Relaxed surfaces of MgZnSe2 (P-4m2)

Miller indices refer to the conventional cell with roughly a = 4.2 Å, c = 5.9 Å. A slab's termination, or an adsorbate's site, needn't be the most stable one. Unless it was free, the lattice is the bulk crystal's, which may come from another functional.

A (100) slab (4 Mg, 8 Se and 4 Zn atoms), relaxed in r2SCAN+rVV10 with the first 8 atoms held:
16
Lattice="4.0798 0 0 0 5.8167 0 0 0 28.5993" pbc="T T F"
Mg 0 0 11.24
Se 2.04 1.529 11.24
Zn 2.04 2.908 13.28
Se 0 4.288 13.28
Mg 0 0 15.32
Se 2.04 1.529 15.32
Zn 2.04 2.908 17.36
Se 0 4.288 17.36
Se 2.04 1.68 7.02
Mg 0 0.38 7.555
Zn 2.04 2.873 9.133
Se 0 4.283 9.195
Se 2.04 1.464 19.349
Mg 0 5.75 19.498
Zn 2.04 3.263 20.941
Se 0 4.317 21.609

A (112) slab (7 Mg, 14 Se and 7 Zn atoms), relaxed in r2SCAN+rVV10:
28
Lattice="5.7697 0 0 0 8.1929 0 0 0 26.7145" pbc="T T F"
Se 4.367 2.033 7.03
Se 4.202 6.265 7.089
Mg 5.486 4.186 7.609
Zn 5.415 0.018 7.714
Mg 2.962 2.091 9.147
Zn 2.982 6.192 9.188
Se 1.51 8.181 9.234
Se 1.531 4.203 9.335
Se 4.394 6.16 11.241
Mg 0.067 0.077 11.342
Se 4.368 2.168 11.327
Zn 0.063 4.154 11.325
Se 1.52 4.123 13.295
Se 1.52 0.14 13.419
Zn 2.97 2.131 13.357
Mg 2.961 6.228 13.357
Zn 0.063 0.109 15.39
Se 4.368 2.095 15.388
Mg 0.067 4.185 15.372
Se 4.394 6.295 15.474
Se 1.531 0.06 17.38
Se 1.51 4.274 17.48
Zn 2.982 6.264 17.526
Mg 2.962 2.172 17.568
Zn 5.415 4.245 19.001
Mg 5.486 0.076 19.106
Se 4.202 6.19 19.625
Se 4.367 2.23 19.684

A (001) slab (6 Mg, 12 Se and 6 Zn atoms), relaxed in r2SCAN+rVV10:
24
Lattice="5.7697 0 0 0 5.7697 0 0 0 31.7702" pbc="T T F"
Zn 2.885 0 8.366
Se 4.47 1.585 8.485
Se 1.3 4.185 8.485
Mg 0 0 10.058
Mg 2.885 2.885 10.058
Se 1.453 1.432 11.597
Se 4.317 4.338 11.597
Zn 2.885 0 12.99
Zn 0 2.885 12.961
Se 4.333 1.448 14.356
Se 1.437 4.322 14.356
Mg 0 0 15.885
Mg 2.885 2.885 15.885
Se 1.448 1.437 17.415
Se 4.322 4.333 17.415
Zn 2.885 0 18.809
Zn 0 2.885 18.78
Se 4.338 1.453 20.173
Se 1.432 4.317 20.173
Mg 0 0 21.712
Mg 2.885 2.885 21.712
Se 1.585 1.3 23.285
Se 4.185 4.47 23.285
Zn 0 2.885 23.404

A (113) slab (14 Mg, 28 Se and 14 Zn atoms), relaxed in r2SCAN+rVV10 with the first 22 atoms held:
56
Lattice="10.8193 0 0 -3.0769 11.1217 0 0 0 25.5846" pbc="T T F"
Se 7.795 0.66 10.843
Se 6.257 6.221 10.843
Zn 8.537 5.355 11.183
Zn 6.998 10.916 11.183
Se 0.767 1.709 11.523
Se -0.772 7.27 11.523
Mg 3.127 0.865 11.988
Mg 1.589 6.426 11.988
Se 4.718 2.802 12.452
Se 3.18 8.363 12.452
Zn 6.998 1.936 12.792
Zn 5.46 7.497 12.792
Se 8.509 3.851 13.132
Se 6.971 9.412 13.132
Mg 0.05 3.007 13.597
Mg -1.488 8.568 13.597
Se 1.642 4.944 14.061
Se 0.103 10.505 14.061
Zn 3.922 4.078 14.402
Zn 2.383 9.639 14.402
Se 6.971 0.432 14.742
Se 5.432 5.993 14.742
Se -0.205 7.997 7.395
Se 1.633 1.873 7.526
Mg -1.005 10.518 8.026
Se 3.68 8.664 8.128
Se 5.497 3.365 8.178
Zn 1.818 7.205 8.432
Zn 3.799 1.812 8.464
Mg 5.827 7.885 9.026
Se 9.374 4.308 9.116
Se 7.622 9.646 9.144
Mg 7.623 2.571 9.198
Zn 0.669 3.136 9.444
Zn -1.373 8.044 9.408
Se 2.188 5.202 9.819
Se 0.82 10.891 9.85
Mg 4.585 4.353 10.342
Mg 3.104 9.862 10.301
Mg 6.295 10.868 15.241
Mg 7.802 5.146 15.281
Se -1.637 7.25 15.742
Se 0.198 1.666 15.782
Zn 2.573 0.682 16.148
Zn 1.703 5.883 16.189
Se 2.429 8.201 16.417
Mg 6.217 2.132 16.456
Se 3.815 2.759 16.481
Mg 4.872 7.701 16.471
Zn -2.509 9.109 17.132
Zn -0.635 3.53 17.157
Se 7.832 3.779 17.41
Se 6.069 9.597 17.459
Mg 0.136 7.83 17.568
Se -0.664 10.219 18.071
Se 0.699 5.256 18.192
